Relaxed surfaces of TlPd5 (C2/m)

Miller indices refer to the conventional cell with roughly a = 4.9 Å, b = 8.5 Å, c = 9.5 Å, beta = 101.3°. A slab's termination, or an adsorbate's site, needn't be the most stable one. Unless it was free, the lattice is the bulk crystal's, which may come from another functional.

A (001) slab (10 Pd and 2 Tl atoms), relaxed in RPBE:
12
Lattice="4.9784 0 0 -2.4827 4.3152 0 0 0 21.4695" pbc="T T F"
Tl 0.479 0.829 7
Pd 2.971 2.267 7.321
Pd 0.484 3.705 7.321
Pd 2.127 0.831 9.593
Pd -0.341 2.258 9.593
Pd 2.151 3.719 9.593
Pd 3.814 0.833 11.877
Pd 1.307 2.26 11.877
Pd -1.18 3.721 11.877
Pd 2.975 2.274 14.148
Pd 0.488 3.712 14.148
Tl 0.483 0.836 14.47

A (001) slab with H added as an adsorbate (1 H, 30 Pd and 6 Tl atoms), relaxed in RPBE with the first 18 atoms held:
37
Lattice="-7.4611 4.3152 0 -0.0131 -8.6305 0 0 0 21.4695" pbc="T T F"
Tl -6.995 -3.487 5.75
Tl -2.016 -3.487 5.75
Tl -4.499 0.829 5.75
Pd -2.021 -6.363 6.071
Pd -4.508 -4.925 6.071
Pd -4.504 -2.048 6.071
Pd -6.991 -0.61 6.071
Pd -2.012 -0.61 6.071
Pd -6.986 2.267 6.071
Pd -0.354 -6.372 8.343
Pd -2.841 -4.911 8.343
Pd -5.347 -3.484 8.343
Pd -0.369 -3.484 8.343
Pd -2.836 -2.057 8.343
Pd -5.323 -0.596 8.343
Pd -0.345 -0.596 8.343
Pd -2.851 0.831 8.343
Pd -5.319 2.258 8.343
Pd -1.178 -7.797 10.642
Pd -3.674 -6.362 10.634
Pd -1.177 -4.909 10.64
Pd -3.669 -3.482 10.623
Pd -1.172 -2.055 10.64
Pd -3.665 -0.603 10.634
Pd -6.148 0.833 10.642
Pd -6.182 -4.92 10.665
Pd -6.178 -2.045 10.665
Pd -1.973 -6.342 12.906
Pd -4.495 -4.918 12.903
Pd -4.491 -2.042 12.903
Pd -1.964 -0.62 12.906
Pd -6.935 -0.571 12.988
Pd -6.928 2.24 12.988
Tl -6.973 -3.481 13.238
Tl -2.055 -3.481 13.169
Tl -4.392 0.835 13.168
H -7.041 0.835 13.995

A (001) slab with H added as an adsorbate (1 H, 30 Pd and 6 Tl atoms), relaxed in RPBE with the first 18 atoms held:
37
Lattice="-7.4611 4.3152 0 -0.0131 -8.6305 0 0 0 21.4695" pbc="T T F"
Tl -6.995 -3.487 5.75
Tl -2.016 -3.487 5.75
Tl -4.499 0.829 5.75
Pd -2.021 -6.363 6.071
Pd -4.508 -4.925 6.071
Pd -4.504 -2.048 6.071
Pd -6.991 -0.61 6.071
Pd -2.012 -0.61 6.071
Pd -6.986 2.267 6.071
Pd -0.354 -6.372 8.343
Pd -2.841 -4.911 8.343
Pd -5.347 -3.484 8.343
Pd -0.369 -3.484 8.343
Pd -2.836 -2.057 8.343
Pd -5.323 -0.596 8.343
Pd -0.345 -0.596 8.343
Pd -2.851 0.831 8.343
Pd -5.319 2.258 8.343
Pd -1.184 -7.794 10.639
Pd -3.682 -6.367 10.638
Pd -6.17 -4.913 10.638
Pd -1.174 -4.909 10.65
Pd -3.665 -3.482 10.638
Pd -1.183 -2.052 10.639
Pd -6.177 -2.04 10.65
Pd -3.675 -0.601 10.639
Pd -6.152 0.816 10.65
Pd -2.001 -6.327 12.901
Pd -4.504 -4.919 12.915
Pd -4.535 -2.043 12.901
Pd -2.008 -0.604 12.909
Pd -6.964 2.243 12.901
Pd -6.988 -0.604 13.053
Tl -7.001 -3.513 13.209
Tl -2.037 -3.456 13.208
Tl -4.463 0.843 13.208
H -6.984 -0.605 14.611

A (001) slab with S added as an adsorbate (30 Pd, 1 S and 6 Tl atoms), relaxed in RPBE with the first 18 atoms held:
37
Lattice="-7.4611 4.3152 0 -0.0131 -8.6305 0 0 0 21.4695" pbc="T T F"
Tl -6.995 -3.487 5.75
Tl -2.016 -3.487 5.75
Tl -4.499 0.829 5.75
Pd -2.021 -6.363 6.071
Pd -4.508 -4.925 6.071
Pd -4.504 -2.048 6.071
Pd -6.991 -0.61 6.071
Pd -2.012 -0.61 6.071
Pd -6.986 2.267 6.071
Pd -0.354 -6.372 8.343
Pd -2.841 -4.911 8.343
Pd -5.347 -3.484 8.343
Pd -0.369 -3.484 8.343
Pd -2.836 -2.057 8.343
Pd -5.323 -0.596 8.343
Pd -0.345 -0.596 8.343
Pd -2.851 0.831 8.343
Pd -5.319 2.258 8.343
Pd -1.193 -7.799 10.627
Pd -3.669 -6.345 10.618
Pd -6.165 -4.923 10.627
Pd -1.187 -2.053 10.631
Pd -6.161 -2.044 10.646
Pd -3.69 -0.604 10.644
Pd -6.144 0.816 10.644
Pd -1.163 -4.905 10.66
Pd -3.671 -3.455 10.66
Pd -1.997 -6.345 12.897
Pd -4.503 -4.896 12.897
Pd -2.06 -0.631 12.89
Pd -6.981 2.215 12.889
Pd -4.512 -2.12 12.978
Pd -7.048 -0.653 12.978
Tl -7.062 -3.603 13.169
Tl -2.015 -3.484 13.199
Tl -4.404 0.992 13.177
S -5.49 -0.885 14.68

A (001) slab with S added as an adsorbate (30 Pd, 1 S and 6 Tl atoms), relaxed in RPBE with the first 18 atoms held:
37
Lattice="-7.4611 4.3152 0 -0.0131 -8.6305 0 0 0 21.4695" pbc="T T F"
Tl -6.995 -3.487 5.75
Tl -2.016 -3.487 5.75
Tl -4.499 0.829 5.75
Pd -2.021 -6.363 6.071
Pd -4.508 -4.925 6.071
Pd -4.504 -2.048 6.071
Pd -6.991 -0.61 6.071
Pd -2.012 -0.61 6.071
Pd -6.986 2.267 6.071
Pd -0.354 -6.372 8.343
Pd -2.841 -4.911 8.343
Pd -5.347 -3.484 8.343
Pd -0.369 -3.484 8.343
Pd -2.836 -2.057 8.343
Pd -5.323 -0.596 8.343
Pd -0.345 -0.596 8.343
Pd -2.851 0.831 8.343
Pd -5.319 2.258 8.343
Pd -1.18 -7.813 10.632
Pd -3.673 -6.351 10.63
Pd -6.183 -4.919 10.632
Pd -1.188 -4.911 10.636
Pd -3.664 -3.479 10.636
Pd -6.157 -2.038 10.615
Pd -1.183 -2.046 10.647
Pd -3.654 -0.576 10.648
Pd -6.139 0.861 10.648
Pd -2.013 -6.436 12.893
Pd -4.575 -4.954 12.893
Pd -4.482 -2.033 12.883
Pd -6.988 -0.583 12.883
Pd -2.037 -0.631 12.967
Pd -6.992 2.235 12.967
Tl -6.949 -3.407 13.167
Tl -4.503 0.822 13.186
Tl -2.141 -3.702 13.31
S -0.977 -1.689 14.727
